Relaxed point defects in AlLiV4Mg4O10 (P21/m)

Each is one defect in a periodic cell, named by the atoms that it adds and removes. Nearby atoms may have rearranged, and its site needn't be the most stable one. Unless it was free, the lattice is the bulk crystal's, which may come from another functional.

One V vacancy (Al6Li6Mg24O60V23, net moment 1.5 μB), relaxed in r2SCAN+U:
119
Lattice="6.7123 0 6.6639 6.6287 -8.521 0.0022 19.886 0 0.0066" pbc="T T T"
Mg 6.688 -2.135 0.015
Mg 13.304 -2.146 0.029
O 8.633 -6.396 0.515
O 15.274 -6.393 0.478
O 21.864 -6.387 0.475
V 8.67 -8.508 0.673
V 15.289 -8.517 0.671
V 21.913 -8.499 0.676
V 8.668 -4.286 0.676
V 15.286 -4.271 0.675
V 21.912 -4.273 0.671
O 8.764 -2.143 0.72
O 15.394 -2.123 0.713
O 22.031 -2.131 0.712
Li 17.253 -6.397 1.298
Li 23.88 -6.403 1.332
Al 4.008 -2.13 1.343
Al 17.25 -2.119 1.336
Li 10.704 -6.383 1.43
O 10.655 -4.072 1.409
O 23.913 -4.08 1.352
O 17.28 -4.039 1.384
Al 10.635 -2.145 1.357
O 4.032 -0.215 1.389
O 10.648 -0.211 1.391
O 17.278 -0.185 1.38
O 12.67 -6.394 1.86
O 19.232 -6.384 1.917
O 25.869 -6.395 1.916
O 5.897 -2.157 1.947
Mg 19.235 -8.493 1.984
Mg 25.865 -8.489 1.982
Mg 5.98 -4.3 1.973
Mg 19.235 -4.279 1.981
O 12.517 -2.131 1.964
O 19.152 -2.117 1.95
Mg 12.591 -8.406 2.055
Mg 12.59 -4.386 2.064
V 7.973 -6.386 2.611
V 14.616 -6.403 2.623
V 21.25 -6.388 2.603
O 27.854 -8.497 2.715
O 7.962 -4.272 2.709
O 14.593 -4.279 2.716
O 21.225 -4.244 2.706
V 7.965 -2.139 2.692
V 14.584 -2.147 2.694
V 21.231 -2.108 2.686
O 7.969 -0.013 2.707
O 14.596 -0.008 2.708
O 23.28 -2.151 3.188
O 10.01 -2.131 3.203
O 16.651 -2.125 3.192
Mg 16.612 -8.52 3.341
Mg 10.055 -8.441 3.349
Mg 16.611 -4.265 3.34
Mg 23.237 -4.263 3.331
Mg 16.606 -0.005 3.337
O 9.828 -6.388 3.429
O 16.589 -6.391 3.448
Mg 10.04 -4.332 3.352
O 23.202 -6.39 3.456
O 25.251 -4.287 3.948
O 18.633 -8.498 3.957
V 18.635 -6.383 3.976
V 25.256 -6.397 3.979
O 18.63 -4.255 3.957
O 5.355 -0.096 4.013
O 18.625 0 3.955
O 11.97 -4.175 4.063
V 25.228 -2.155 4.058
V 11.97 -2.107 4.064
V 18.596 -2.127 4.064
Mg 13.937 -8.475 4.665
O 14.191 -6.398 4.737
O 20.71 -6.387 4.709
O 27.31 -6.386 4.713
Mg 13.949 -4.314 4.673
Mg 20.617 -4.224 4.688
Mg 27.251 -4.236 4.69
O 7.365 -2.14 4.736
O 13.996 -2.14 4.746
O 20.623 -2.119 4.744
Mg 13.992 -0.037 4.686
Mg 20.622 -0.021 4.689
O 15.964 -8.35 5.284
O 22.578 -8.307 5.275
O 29.218 -8.308 5.288
Al 15.974 -6.399 5.337
Al 22.6 -6.388 5.329
Al 29.27 -6.39 5.288
O 9.34 -4.468 5.285
O 22.578 -4.463 5.274
O 15.965 -4.446 5.287
Li 9.316 -2.084 5.347
Li 15.946 -2.207 5.383
Li 22.591 -2.101 5.372
O 17.828 -6.412 5.946
V 31.198 -8.457 5.993
O 24.463 -6.38 5.953
O 11.181 -6.344 6.024
V 11.312 -4.327 5.979
V 17.945 -4.266 6.009
V 24.56 -4.229 5.988
V 11.315 -0.034 5.997
V 17.93 -0.015 5.996
O 11.34 -2.201 6.173
O 17.967 -2.139 6.193
O 24.59 -2.082 6.177
Mg 13.276 -6.398 6.577
Mg 19.924 -6.396 6.639
Mg 26.541 -6.388 6.647
O 13.331 -8.51 6.662
O 13.317 -4.285 6.657
O 19.977 -4.252 6.665
O 26.593 -4.247 6.664
Mg 26.653 -2.111 6.669
O 13.344 -0.022 6.66
O 19.966 -0.002 6.666
